AlZnSn (P63mc)

AlZnSn was modelled from MgZnSn (P63mc; itself a constructed crystal) by replacing Mg by Al.

PBEsol: plane-wave DFT (our DFT code), gave the structure
PET-MAD-S 1.6: machine-learned potential, relaxed for itself

Computing times, on virtual CPUs of a shared AMD EPYC server
Method | k-points | One run
PBEsol (our DFT code) | 9×9×5 | 20 s on 1 CPU
r2SCAN (our DFT code) | 9×9×5 | 36 s on 1 CPU
MS1 (VASP) | 9×9×5 | not given
HSE06 (our DFT code) | 7×7×4 | 72 s on 2 CPUs
PET-MAD-S 1.6 | n/a | under 1 s on 1 CPU
One run is the wall time to compute the 6-atom cell from scratch, at fixed geometry with those k-points, plus any analysis of its bands, orbitals and charges, which differs between methods.

PBEsol: This metal's shear constants change too much with the k-mesh or smearing to give. The plasma energy is the unscreened one, from the bands' slopes on the Fermi surface, which was sampled on a fine grid of its own, and not on the k-mesh. It is not the plasmon's energy, which is shifted by transitions between bands. Among metals that have been measured, Drude fits to optical data mostly come within 10% of such values for simple and noble metals. They are up to about 40% lower for transition metals and their compounds, and lower still for strongly correlated ones. The mean over directions is a root mean square. The resistivity is only the part that phonons cause in a perfect, ordered crystal, by the Boltzmann equation with harmonic phonons and no thermal expansion. In tests, half of 74 compounds measured 1.1 to 2 times r2SCAN's value, or 1.2 to 2.1 times PBEsol's, in part from their defects. A quarter measured more, carbides often several times as much, and a few about a third less than was computed. The mean over directions is the inverse of the mean conductivity, and is near a polycrystal's value.

{"space_group": "P63mc (No. 186)", "abc_angstrom": [4.311, 4.311, 7.756], "angles": [90, 90, 120], "sites": [["Al", "2a", 0, 0, 0.0102], ["Zn", "2b", 0.3333, 0.6667, 0.1256], ["Sn", "2b", 0.6667, 0.3333, 0.2712]]}

Method | Formation energy (eV/atom) | Volume per atom (Å³) | Resistivity from phonons at 300 K (mean over directions), in μΩ cm | Drude plasma energy (mean over directions), in eV
PBEsol | 0.141 | 20.80 | 19.0 | 6.97
PET-MAD-S 1.6 | 0.199 | 20.95 | n/a | n/a

It has no band gap in PBEsol. It has none in HSE06 either.

At 0 K, PBEsol finds no imaginary vibration in a supercell of 192 atoms, though r2SCAN in our DFT code finds an imaginary vibration in a supercell of 192 atoms, which may only come from too few k-points. In PBEsol it is unstable against its elements.